Relaxed structures from a DFT study of these cases:
- (cyclopentadienyl)tris(dimethylamido)hafnium adsorbed on a full inhibitor layer of ethanol (bound by EtOH → C2H5O* + ½ H2; 5.7 per nm²) on bare Ru(0001)
- the reaction HfCp(NMe2)3 → C11H22HfN3* + H* (by C-H scission; HfCp(NMe2)3 = (cyclopentadienyl)tris(dimethylamido)hafnium) at a full inhibitor layer of ethanol (bound by EtOH → C2H5O* + ½ H2; 5.7 per nm²) on bare Ru(0001)
- the reaction [C2H5O]* + HfCp(NMe2)3 → NMe2* + [C2H5O]Hf(C5H5)(NMe2)2 (HfCp(NMe2)3 = (cyclopentadienyl)tris(dimethylamido)hafnium) at a full inhibitor layer of ethanol (bound by EtOH → C2H5O* + ½ H2; 5.7 per nm²) on bare Ru(0001)
- the reaction HfCp(NMe2)3 → Hf(C5H5)(NMe2)2* + NMe2* (HfCp(NMe2)3 = (cyclopentadienyl)tris(dimethylamido)hafnium) at a full inhibitor layer of ethanol (bound by EtOH → C2H5O* + ½ H2; 5.7 per nm²) on bare Ru(0001)
- (cyclopentadienyl)tris(dimethylamido)hafnium adsorbed on a full inhibitor layer of ethanol (bound by EtOH → C2H5O* + ½ H2; 5.7 per nm²), less one molecule per cell, on bare Ru(0001)
- the reaction [C2H5O]* + HfCp(NMe2)3 → NMe2* + [C2H5O]Hf(C5H5)(NMe2)2 (HfCp(NMe2)3 = (cyclopentadienyl)tris(dimethylamido)hafnium) at a full inhibitor layer of ethanol (bound by EtOH → C2H5O* + ½ H2; 5.7 per nm²), less one molecule per cell, on bare Ru(0001)
- the reaction HfCp(NMe2)3 → C11H22HfN3* + H* (by C-H scission; HfCp(NMe2)3 = (cyclopentadienyl)tris(dimethylamido)hafnium) at a full inhibitor layer of ethanol (bound by EtOH → C2H5O* + ½ H2; 5.7 per nm²), less one molecule per cell, on bare Ru(0001)
- the reaction HfCp(NMe2)3 → Hf(C5H5)(NMe2)2* + NMe2* (HfCp(NMe2)3 = (cyclopentadienyl)tris(dimethylamido)hafnium) at a full inhibitor layer of ethanol (bound by EtOH → C2H5O* + ½ H2; 5.7 per nm²), less one molecule per cell, on bare Ru(0001)

They can include metastable forms and reference structures, such as a clean host or a free molecule. Learned potentials proposed many of the starting structures, and made any amorphous part.

A slab (C29H68HfN3O9Ru100), relaxed in r2SCAN+rVV10 with the first 50 atoms held:
210
Lattice="13.485 0 0 -6.7425 11.6784 0 0 0 30" pbc="T T F"
Ru 0 1.557 6
Ru 2.697 1.557 6
Ru 5.394 1.557 6
Ru 8.091 1.557 6
Ru 10.788 1.557 6
Ru -1.349 3.893 6
Ru 1.348 3.893 6
Ru 4.045 3.893 6
Ru 6.742 3.893 6
Ru 9.439 3.893 6
Ru -2.697 6.229 6
Ru 0 6.229 6
Ru 2.697 6.229 6
Ru 5.394 6.229 6
Ru 8.091 6.229 6
Ru -4.046 8.564 6
Ru -1.349 8.564 6
Ru 1.348 8.564 6
Ru 4.045 8.564 6
Ru 6.742 8.564 6
Ru -5.394 10.9 6
Ru -2.697 10.9 6
Ru 0 10.9 6
Ru 2.697 10.9 6
Ru 5.394 10.9 6
Ru 1.348 0.779 8.126
Ru 4.045 0.779 8.126
Ru 6.742 0.779 8.126
Ru 9.439 0.779 8.126
Ru 12.136 0.779 8.126
Ru 0 3.114 8.126
Ru 2.697 3.114 8.126
Ru 5.394 3.114 8.126
Ru 8.091 3.114 8.126
Ru 10.788 3.114 8.126
Ru -1.349 5.45 8.126
Ru 1.348 5.45 8.126
Ru 4.045 5.45 8.126
Ru 6.742 5.45 8.126
Ru 9.439 5.45 8.126
Ru -2.697 7.786 8.126
Ru 0 7.786 8.126
Ru 2.697 7.786 8.126
Ru 5.394 7.786 8.126
Ru 8.091 7.786 8.126
Ru -4.046 10.121 8.126
Ru -1.349 10.121 8.126
Ru 1.348 10.121 8.126
Ru 4.045 10.121 8.126
Ru 6.742 10.121 8.126
Ru 0.016 1.548 10.246
Ru 2.681 1.548 10.246
Ru -1.351 3.906 10.245
Ru 4.054 3.903 10.244
Ru 0.005 6.226 10.222
Ru 8.105 6.238 10.245
Ru -4.051 8.551 10.241
Ru -1.334 8.566 10.247
Ru 6.743 8.56 10.22
Ru -0.008 10.898 10.245
Ru 2.71 10.891 10.243
Ru 10.777 1.55 10.25
Ru 5.4 1.555 10.254
Ru 8.09 1.571 10.259
Ru 1.355 3.898 10.276
Ru 6.743 3.878 10.255
Ru 9.439 3.888 10.251
Ru -2.691 6.217 10.273
Ru 2.702 6.217 10.271
Ru 5.388 6.22 10.275
Ru 1.345 8.564 10.268
Ru 4.05 8.57 10.267
Ru -5.398 10.915 10.282
Ru -2.691 10.907 10.251
Ru 5.389 10.895 10.282
Ru 4.049 0.822 12.3
Ru 6.776 0.751 12.306
Ru 9.394 0.762 12.306
Ru 12.123 0.813 12.293
Ru -0.034 3.094 12.284
Ru 2.749 3.115 12.296
Ru 5.355 3.098 12.313
Ru 10.834 3.089 12.301
Ru 8.109 3.161 12.326
Ru 6.761 5.418 12.295
Ru 9.421 5.426 12.3
Ru -1.325 5.471 12.312
Ru 1.347 5.453 12.324
Ru 4.039 5.47 12.304
Ru -2.722 7.817 12.285
Ru 0.013 7.753 12.306
Ru 2.729 7.767 12.304
Ru 5.409 7.768 12.305
Ru 8.051 7.797 12.3
Ru -4.004 10.109 12.284
Ru -1.385 10.083 12.313
Ru 1.31 10.143 12.284
Ru 6.738 10.078 12.295
Ru 1.342 0.761 12.38
Ru 4.012 10.108 12.376
O -1.338 2.389 13.847
O 0.014 6.251 13.84
O 6.721 8.498 13.848
O 4.025 2.368 13.871
O 8.253 4.659 13.927
O -2.685 9.308 13.856
O 1.327 11.667 13.858
O 1.379 0.848 14.363
H 3.187 8.011 14.431
O 3.904 9.966 14.389
H 1.97 9.282 14.691
C 3.026 9.033 14.91
H -5.273 10.552 14.937
H 6.588 11.231 14.875
H -3.162 6.019 15.027
H 4.072 4.721 15.088
C -5.851 11.47 15.143
H 6.64 6.232 15.203
C 7.995 0.042 15.277
H 6.378 1.449 15.336
H 7.977 2.175 15.264
C -1.316 2.527 15.262
C 3.872 2.592 15.275
C 8.723 4.606 15.271
C 0.077 6.364 15.266
H 5.03 6.934 15.295
C 6.618 8.382 15.267
C -2.566 9.283 15.269
H 9.405 3.752 15.36
H 5.585 3.882 15.441
H -1.46 11.111 15.411
H 10.186 1.766 15.529
H 2.801 2.569 15.495
H -1.571 3.569 15.502
H 0.907 4.398 15.549
H 2.102 5.699 15.469
H 0.323 7.404 15.502
H -1.711 8.644 15.518
H -3.209 11.317 15.481
H 11.44 0.53 15.626
H -0.289 2.337 15.584
H 8.807 6.746 15.561
H 5.971 9.195 15.61
H 0.637 10.877 15.616
C 7.402 1.36 15.705
C 4.514 3.901 15.663
C 9.449 5.871 15.67
H -0.921 6.153 15.665
C 6.056 7.036 15.654
H 7.619 8.532 15.69
H -3.474 8.818 15.678
H 2.264 11.578 15.668
H 4.34 1.757 15.807
C 1.111 5.431 15.843
C -2.383 10.681 15.806
C 11.195 1.562 15.893
H 7.864 4.424 15.93
C 3.18 8.863 16.416
C 0.982 0.114 16.627
H 4.37 4.104 16.728
H 9.777 5.799 16.713
H 6.065 6.913 16.742
H 4.208 8.628 16.688
H 7.407 1.469 16.792
H 2.534 8.057 16.771
H 2.007 0.369 16.9
H 0.341 0.952 16.9
H 1.11 5.502 16.935
H 2.896 9.788 16.926
H -2.341 10.672 16.901
H 11.201 1.662 16.983
H -6.069 10.926 17.219
H 0.189 8.998 17.276
H -2.168 7.735 17.507
C -0.075 8.277 18.037
H -4.333 9.397 18.112
C -1.315 7.608 18.156
H -0.204 11.154 18.161
H 3.156 0.002 18.805
H 1.415 11.533 18.78
C 0.338 11.566 19.017
H 6.797 0.95 19.091
C 0.761 7.839 19.092
H -3.889 8.025 19.147
C -4.088 9.097 19.144
C -1.251 6.762 19.284
H 1.771 8.174 19.277
H -2.043 6.125 19.652
H -4.992 9.267 19.748
N -2.965 9.845 19.672
C -3.308 11.255 19.78
C 0.032 6.906 19.865
H 4.275 0.148 20.176
Hf -1.112 9.16 20.186
N 0.016 10.858 20.237
H -4.169 11.403 20.45
H 0.389 6.391 20.744
H 1.755 11.467 21.284
C 0.658 11.473 21.379
H 7.095 0.847 21.487
N -1.316 8.765 22.173
H 0.389 10.95 22.296
H 0.717 8.256 22.384
H -3.349 9.225 22.36
C -0.213 8.255 22.96
C -2.53 8.828 22.96
H -0.392 7.226 23.309
H -2.826 7.836 23.333
H -2.402 9.477 23.839
H -0.04 8.876 23.852

A slab (C29H68HfN3O9Ru100), relaxed in r2SCAN+rVV10 with the first 50 atoms held:
210
Lattice="13.485 0 0 -6.7425 11.6784 0 0 0 30" pbc="T T F"
Ru 0 1.557 6
Ru 2.697 1.557 6
Ru 5.394 1.557 6
Ru 8.091 1.557 6
Ru 10.788 1.557 6
Ru -1.349 3.893 6
Ru 1.348 3.893 6
Ru 4.045 3.893 6
Ru 6.742 3.893 6
Ru 9.439 3.893 6
Ru -2.697 6.229 6
Ru 0 6.229 6
Ru 2.697 6.229 6
Ru 5.394 6.229 6
Ru 8.091 6.229 6
Ru -4.046 8.564 6
Ru -1.349 8.564 6
Ru 1.348 8.564 6
Ru 4.045 8.564 6
Ru 6.742 8.564 6
Ru -5.394 10.9 6
Ru -2.697 10.9 6
Ru 0 10.9 6
Ru 2.697 10.9 6
Ru 5.394 10.9 6
Ru 1.348 0.779 8.126
Ru 4.045 0.779 8.126
Ru 6.742 0.779 8.126
Ru 9.439 0.779 8.126
Ru 12.136 0.779 8.126
Ru 0 3.114 8.126
Ru 2.697 3.114 8.126
Ru 5.394 3.114 8.126
Ru 8.091 3.114 8.126
Ru 10.788 3.114 8.126
Ru -1.349 5.45 8.126
Ru 1.348 5.45 8.126
Ru 4.045 5.45 8.126
Ru 6.742 5.45 8.126
Ru 9.439 5.45 8.126
Ru -2.697 7.786 8.126
Ru 0 7.786 8.126
Ru 2.697 7.786 8.126
Ru 5.394 7.786 8.126
Ru 8.091 7.786 8.126
Ru -4.046 10.121 8.126
Ru -1.349 10.121 8.126
Ru 1.348 10.121 8.126
Ru 4.045 10.121 8.126
Ru 6.742 10.121 8.126
Ru 0.016 1.548 10.246
Ru 2.68 1.548 10.246
Ru -1.351 3.907 10.246
Ru 4.054 3.903 10.244
Ru 0.005 6.226 10.223
Ru 8.105 6.238 10.245
Ru -4.052 8.551 10.239
Ru -1.334 8.566 10.246
Ru 6.744 8.56 10.22
Ru -0.009 10.898 10.247
Ru 2.709 10.892 10.241
Ru 5.4 1.554 10.254
Ru 8.09 1.571 10.258
Ru 10.777 1.55 10.251
Ru 1.355 3.898 10.277
Ru 6.743 3.877 10.255
Ru 9.439 3.888 10.25
Ru -2.691 6.216 10.272
Ru 2.701 6.216 10.271
Ru 5.387 6.22 10.275
Ru 1.343 8.564 10.268
Ru 4.05 8.569 10.265
Ru -5.398 10.915 10.282
Ru -2.692 10.907 10.251
Ru 5.389 10.896 10.281
Ru 4.047 0.822 12.299
Ru 6.778 0.753 12.307
Ru 9.396 0.763 12.305
Ru 12.123 0.814 12.292
Ru -0.033 3.094 12.284
Ru 2.749 3.115 12.295
Ru 5.355 3.098 12.312
Ru 10.835 3.089 12.299
Ru 8.107 3.162 12.326
Ru 6.759 5.418 12.293
Ru 9.42 5.424 12.299
Ru -1.324 5.472 12.314
Ru 1.346 5.454 12.325
Ru 4.039 5.468 12.304
Ru -2.724 7.816 12.282
Ru 0.012 7.754 12.307
Ru 2.729 7.769 12.305
Ru 5.41 7.768 12.301
Ru 8.052 7.795 12.298
Ru -4.004 10.108 12.282
Ru -1.385 10.081 12.314
Ru 1.309 10.146 12.284
Ru 6.738 10.077 12.293
Ru 1.342 0.761 12.382
Ru 4.014 10.108 12.371
O -1.343 2.383 13.845
O 0.011 6.256 13.848
O 6.725 8.492 13.847
O 4.023 2.365 13.873
O 8.254 4.647 13.925
O -2.695 9.298 13.854
O 1.33 11.669 13.864
O 1.372 0.844 14.364
H 3.182 7.985 14.377
O 3.908 9.943 14.383
H 1.971 9.263 14.668
C 3.026 9.004 14.878
H -5.251 10.547 14.933
H 6.599 11.2 14.86
H -3.142 5.968 15.008
H 4.066 4.713 15.099
C -5.847 11.455 15.138
H 6.347 1.408 15.223
H 6.684 6.213 15.181
C -1.352 2.494 15.263
C 3.869 2.583 15.277
H 9.402 3.703 15.338
C 8.735 4.569 15.265
C 0.077 6.364 15.275
H 5.065 6.89 15.277
C 6.63 8.361 15.265
C -2.579 9.271 15.268
H -1.455 11.084 15.333
C 1.206 11.672 15.28
H 5.58 3.874 15.447
H 10.155 1.703 15.458
H 7.928 2.127 15.5
H 2.797 2.559 15.497
H -1.618 3.529 15.518
H 0.862 4.378 15.547
H 2.086 5.65 15.467
H 0.347 7.398 15.515
H -1.747 8.603 15.521
H -3.19 11.31 15.529
H 11.419 0.482 15.581
H -0.329 2.305 15.602
H 8.848 6.703 15.589
C 6.088 7.004 15.64
H 5.976 9.163 15.619
H 0.6 10.8 15.564
C 7.299 1.272 15.743
C 4.51 3.891 15.671
C 9.483 5.82 15.671
H -0.925 6.175 15.676
H 7.632 8.519 15.684
H -3.502 8.836 15.677
H 2.205 11.539 15.705
H 4.338 1.747 15.807
C 1.091 5.404 15.844
C -2.351 10.665 15.795
C 11.155 1.508 15.853
H 7.877 4.395 15.928
C 3.18 8.789 16.377
C 0.965 0.092 16.624
H 4.196 8.499 16.64
H 4.368 4.089 16.737
H 9.836 5.73 16.703
H 6.098 6.87 16.726
H 2.496 8.007 16.716
H 7.117 1.256 16.822
H 1.983 0.358 16.917
H 0.309 0.92 16.894
H 11.124 1.595 16.943
H 1.097 5.471 16.936
H 2.943 9.715 16.907
H -2.222 10.657 16.882
H 0.111 9.13 17.173
H -6.085 10.896 17.205
H -2.302 8.111 17.75
C -0.12 8.482 18.008
H 1.315 10.812 18.225
H 3.867 0.629 18.347
C -1.394 7.945 18.309
H -4.091 10.066 18.342
H 8.272 0.735 18.938
C 0.79 8.031 18.994
H 1.839 8.28 19.05
C 1.556 11.334 19.151
C 4.168 0.402 19.381
C -3.782 10.015 19.397
H 2.597 11.089 19.419
C -1.274 7.17 19.484
H 5.138 0.868 19.56
N -2.501 10.653 19.626
H -3.755 8.961 19.688
C 0.077 7.223 19.908
H 3.428 0.879 20.04
H -2.071 6.636 19.981
H -4.576 10.495 19.988
Hf -0.856 9.588 20.18
N 0.63 10.99 20.21
H 0.485 6.731 20.777
H 7.569 1.172 21.197
C 7.67 0.095 21.399
H 1.96 11.607 21.742
N -1.23 9.307 22.164
H 0.25 11.515 22.212
H -3.178 10.072 22.256
H 0.702 8.53 22.473
C -2.447 9.579 22.898
C -0.239 8.677 23.011
H -2.902 8.657 23.294
H -0.571 7.696 23.386
H -2.254 10.236 23.76
H -0.013 9.301 23.889

A slab (C18H45O9Ru100), relaxed in r2SCAN+rVV10 with the first 50 atoms held:
172
Lattice="13.485 0 0 -6.7425 11.6784 0 0 0 25" pbc="T T F"
Ru 0 1.557 6
Ru 2.697 1.557 6
Ru 5.394 1.557 6
Ru 8.091 1.557 6
Ru 10.788 1.557 6
Ru -1.349 3.893 6
Ru 1.348 3.893 6
Ru 4.045 3.893 6
Ru 6.742 3.893 6
Ru 9.439 3.893 6
Ru -2.697 6.229 6
Ru 0 6.229 6
Ru 2.697 6.229 6
Ru 5.394 6.229 6
Ru 8.091 6.229 6
Ru -4.046 8.564 6
Ru -1.349 8.564 6
Ru 1.348 8.564 6
Ru 4.045 8.564 6
Ru 6.742 8.564 6
Ru -5.394 10.9 6
Ru -2.697 10.9 6
Ru 0 10.9 6
Ru 2.697 10.9 6
Ru 5.394 10.9 6
Ru 1.348 0.779 8.126
Ru 4.045 0.779 8.126
Ru 6.742 0.779 8.126
Ru 9.439 0.779 8.126
Ru 12.136 0.779 8.126
Ru 0 3.114 8.126
Ru 2.697 3.114 8.126
Ru 5.394 3.114 8.126
Ru 8.091 3.114 8.126
Ru 10.788 3.114 8.126
Ru -1.349 5.45 8.126
Ru 1.348 5.45 8.126
Ru 4.045 5.45 8.126
Ru 6.742 5.45 8.126
Ru 9.439 5.45 8.126
Ru -2.697 7.786 8.126
Ru 0 7.786 8.126
Ru 2.697 7.786 8.126
Ru 5.394 7.786 8.126
Ru 8.091 7.786 8.126
Ru -4.046 10.121 8.126
Ru -1.349 10.121 8.126
Ru 1.348 10.121 8.126
Ru 4.045 10.121 8.126
Ru 6.742 10.121 8.126
Ru 0.001 1.548 10.226
Ru 4.051 3.9 10.217
Ru 6.736 3.875 10.246
Ru 9.441 3.883 10.233
Ru 8.101 6.243 10.242
Ru -4.049 8.552 10.243
Ru 6.742 8.557 10.217
Ru -2.686 10.908 10.244
Ru 2.702 1.547 10.256
Ru 5.397 1.558 10.265
Ru 8.094 1.564 10.254
Ru 10.783 1.552 10.276
Ru -1.333 3.896 10.259
Ru 1.347 3.888 10.27
Ru -2.68 6.229 10.272
Ru -0.013 6.229 10.254
Ru 2.703 6.222 10.253
Ru 5.376 6.237 10.278
Ru -1.34 8.563 10.251
Ru 1.342 8.58 10.271
Ru 4.045 8.57 10.292
Ru -5.383 10.91 10.27
Ru -0.007 10.899 10.256
Ru 2.707 10.897 10.252
Ru 5.383 10.904 10.264
Ru 1.36 0.779 12.317
Ru 4.039 0.77 12.294
Ru 6.77 0.777 12.313
Ru 9.404 0.783 12.302
Ru 12.183 0.78 12.303
Ru 0.034 3.073 12.295
Ru 2.743 3.135 12.303
Ru 5.368 3.112 12.31
Ru 8.083 3.162 12.306
Ru 10.817 3.168 12.309
Ru 4.05 5.426 12.318
Ru 6.785 5.432 12.281
Ru 1.313 5.495 12.304
Ru 9.392 5.45 12.263
Ru -2.696 7.818 12.299
Ru 0.047 7.753 12.327
Ru 2.704 7.759 12.296
Ru 5.408 7.791 12.315
Ru 8.055 7.809 12.301
Ru -3.992 10.118 12.301
Ru -1.38 10.094 12.318
Ru 6.748 10.08 12.276
Ru 1.325 10.161 12.308
Ru -1.385 5.386 12.355
Ru 4.038 10.14 12.375
O 4.042 3.938 13.849
O 6.721 8.592 13.84
O 8.062 0.149 13.899
O 0.04 1.291 13.891
O 8.119 4.683 13.871
O 1.148 6.857 13.94
O -2.684 9.302 13.868
O -2.217 4.299 14.073
O 4.126 10.23 14.365
H 9.441 2.188 14.936
H -0.378 3.808 14.885
H 2.184 9.816 14.937
H -0.514 6.284 14.988
H 3.268 8.446 14.959
H 11.826 2.622 15.116
C -1.448 3.695 15.11
H 8.498 6.952 15.148
H -6.272 11.377 15.108
C 0.179 0.75 15.207
H -3.453 6.086 15.179
C 0.549 6.479 15.178
C 3.221 9.53 15.171
C 8.067 0.579 15.263
H 10.208 0.655 15.349
C 4.015 3.996 15.276
C 8.311 4.817 15.276
C 6.603 8.659 15.263
C -2.625 9.292 15.288
H 7.202 1.231 15.42
H 2.153 1.541 15.413
H 6.393 6.527 15.378
H -1.428 11.069 15.4
H 4.485 1.91 15.502
H 5.884 2.984 15.543
H 1.008 5.538 15.508
H 4.874 7.405 15.483
H 6.02 9.552 15.493
H -3.173 11.353 15.48
C 9.357 1.302 15.573
H 2.969 3.93 15.594
H 8.899 3.965 15.621
H 4.406 4.974 15.579
C 9.024 6.11 15.596
H -1.827 8.602 15.585
H 12.684 0.777 15.698
H 7.613 8.774 15.676
H -3.575 8.894 15.664
H 7.33 4.765 15.764
C 5.922 7.418 15.789
H 0.411 8.519 15.846
C -2.369 10.687 15.804
C 4.843 2.877 15.859
H 1.203 11.374 15.901
C 1.221 1.519 15.985
H 0.906 2.548 16.16
C 0.728 7.546 16.231
C -1.758 4.269 16.479
H -1.594 5.346 16.521
H 1.771 7.617 16.532
H 9.394 1.609 16.624
C 3.507 9.789 16.647
H 9.083 6.263 16.678
H 10.693 4.072 16.764
H 3.567 10.86 16.84
H 1.411 1.042 16.949
H 5.977 7.377 16.88
H -2.32 10.697 16.897
H 4.798 2.891 16.951
H 4.449 9.339 16.958
H 0.131 7.307 17.115
H -1.111 3.794 17.223
H 2.714 9.379 17.277

A slab (C29H68HfN3O9Ru100), relaxed in r2SCAN+rVV10 with the first 50 atoms held:
210
Lattice="13.485 0 0 -6.7425 11.6784 0 0 0 30" pbc="T T F"
Ru 0 1.557 6
Ru 2.697 1.557 6
Ru 5.394 1.557 6
Ru 8.091 1.557 6
Ru 10.788 1.557 6
Ru -1.349 3.893 6
Ru 1.348 3.893 6
Ru 4.045 3.893 6
Ru 6.742 3.893 6
Ru 9.439 3.893 6
Ru -2.697 6.229 6
Ru 0 6.229 6
Ru 2.697 6.229 6
Ru 5.394 6.229 6
Ru 8.091 6.229 6
Ru -4.046 8.564 6
Ru -1.349 8.564 6
Ru 1.348 8.564 6
Ru 4.045 8.564 6
Ru 6.742 8.564 6
Ru -5.394 10.9 6
Ru -2.697 10.9 6
Ru 0 10.9 6
Ru 2.697 10.9 6
Ru 5.394 10.9 6
Ru 1.348 0.779 8.126
Ru 4.045 0.779 8.126
Ru 6.742 0.779 8.126
Ru 9.439 0.779 8.126
Ru 12.136 0.779 8.126
Ru 0 3.114 8.126
Ru 2.697 3.114 8.126
Ru 5.394 3.114 8.126
Ru 8.091 3.114 8.126
Ru 10.788 3.114 8.126
Ru -1.349 5.45 8.126
Ru 1.348 5.45 8.126
Ru 4.045 5.45 8.126
Ru 6.742 5.45 8.126
Ru 9.439 5.45 8.126
Ru -2.697 7.786 8.126
Ru 0 7.786 8.126
Ru 2.697 7.786 8.126
Ru 5.394 7.786 8.126
Ru 8.091 7.786 8.126
Ru -4.046 10.121 8.126
Ru -1.349 10.121 8.126
Ru 1.348 10.121 8.126
Ru 4.045 10.121 8.126
Ru 6.742 10.121 8.126
Ru 4.049 3.899 10.243
Ru 6.739 3.885 10.237
Ru 9.447 3.885 10.239
Ru 8.103 6.237 10.241
Ru -4.051 8.553 10.242
Ru 6.738 8.561 10.222
Ru -2.695 10.915 10.227
Ru 2.712 10.9 10.241
Ru 0.012 1.55 10.259
Ru 2.682 1.545 10.266
Ru 5.393 1.555 10.262
Ru 8.101 1.563 10.252
Ru 10.792 1.559 10.26
Ru -1.352 3.897 10.255
Ru 1.347 3.887 10.251
Ru -2.69 6.228 10.272
Ru -0.007 6.24 10.273
Ru 2.705 6.23 10.258
Ru 5.379 6.226 10.288
Ru -1.334 8.562 10.25
Ru 1.345 8.561 10.274
Ru 4.046 8.563 10.263
Ru -5.402 10.918 10.274
Ru -0.003 10.896 10.252
Ru 5.394 10.903 10.262
Ru 4.064 0.796 12.313
Ru 9.424 0.764 12.3
Ru 12.128 0.764 12.279
Ru 0.002 3.115 12.289
Ru 5.411 3.096 12.291
Ru 10.835 3.118 12.337
Ru 2.721 3.164 12.301
Ru 8.103 3.172 12.303
Ru -1.35 5.439 12.291
Ru 4.013 5.391 12.35
Ru 6.765 5.411 12.287
Ru 9.401 5.438 12.293
Ru 1.321 5.454 12.268
Ru -2.721 7.809 12.293
Ru 2.713 7.77 12.302
Ru 5.411 7.784 12.297
Ru 8.062 7.792 12.292
Ru -3.994 10.118 12.268
Ru -1.409 10.108 12.29
Ru 6.737 10.078 12.287
Ru 1.342 10.156 12.277
Ru 1.339 0.774 12.391
Ru 6.782 0.771 12.352
Ru 0.012 7.775 12.376
Ru 4.032 10.107 12.356
H 5.422 1.527 13.395
O 8.155 0.074 13.891
O 8.215 4.634 13.908
O 6.736 8.478 13.851
O -2.75 9.446 13.882
O 3.253 4.231 14.082
H -0.315 3.206 14.321
O 11.085 3.411 14.324
O 1.339 0.779 14.413
O 0.131 7.724 14.382
H 3.036 8.042 14.4
O 3.984 9.9 14.364
H 1.422 5.199 14.476
H 1.97 9.445 14.611
H 6.284 11.45 14.727
H 12.239 1.778 14.844
H 3.52 2.094 14.816
H -0.829 5.935 14.783
H -1.855 7.363 14.818
H -5.74 10.476 14.824
C -1.258 2.883 14.883
C 2.984 9.089 14.86
C 2.221 4.598 14.977
H -1.262 11.335 14.995
H 6.624 6.195 15.147
C -0.843 7.012 15.076
C -6.145 11.469 15.067
H 9.819 1.761 15.177
H 4.983 3.751 15.216
H -3.122 5.638 15.217
H 5.022 6.905 15.179
C 8.21 0.336 15.289
H 1.728 3.678 15.323
C 8.524 4.571 15.299
C 6.611 8.337 15.262
H -0.596 9.734 15.336
C -2.734 9.813 15.257
H -3.556 10.519 15.43
H 10.331 0.09 15.465
H 7.433 1.078 15.514
H 9.038 3.626 15.493
H 8.949 6.682 15.454
H 6.394 2.75 15.611
C 6.026 6.988 15.598
H 5.957 9.141 15.612
C -1.398 10.431 15.595
C 9.573 0.837 15.707
C 9.401 5.723 15.721
H 7.606 8.464 15.709
C 3.703 1.702 15.815
H 3.112 6.377 15.776
H 1.204 11.092 15.822
H 7.582 4.587 15.855
H -2.929 8.912 15.856
C 5.493 3.215 16.02
C 2.759 5.413 16.132
H 3.063 0.903 16.167
C -1.087 3.368 16.315
H -1.106 4.457 16.348
C 3.074 8.936 16.375
N 4.631 2.17 16.581
H 3.588 4.9 16.623
C -0.645 7.13 16.582
C -6.133 11.652 16.58
H -0.142 3.023 16.74
H 5.981 6.838 16.682
H 2.217 8.368 16.744
H 3.993 8.434 16.68
H -1.326 10.706 16.651
H 0.352 1.001 16.843
H 9.592 1.031 16.785
H 5.786 3.911 16.808
H 9.564 5.695 16.804
H 3.059 9.929 16.832
H 11.577 2.988 16.93
H 1.974 5.589 16.872
H 0.311 6.704 16.887
H -0.655 8.181 16.879
H 6.625 10.983 17.048
H -5.149 11.417 16.998
H -1.445 6.611 17.117
H 7.923 2.807 17.644
H 7.092 1.255 17.75
H 2.219 3.432 17.888
H -2.445 9.617 18.26
C 7.5 2.083 18.353
H -3.631 10.895 18.5
Hf 4.774 1.739 18.739
H -0.069 10.05 18.708
C 2.63 3.057 18.813
H 8.32 1.662 18.949
C -2.723 10.454 18.915
H 1.714 1.035 18.959
N -1.646 11.426 19
N 6.473 2.688 19.193
H 7.39 4.579 19.245
C 2.371 1.783 19.377
H 3.932 4.725 19.493
C -0.429 10.775 19.452
H 0.365 11.498 19.636
C 3.529 3.737 19.663
C 6.99 3.816 19.928
H -2.965 10.034 19.902
H -0.604 10.225 20.387
H 6.209 4.275 20.532
C 3.11 1.676 20.58
H 7.81 3.516 20.595
C 3.833 2.88 20.751
H 3.131 0.821 21.238
H 4.502 3.1 21.569
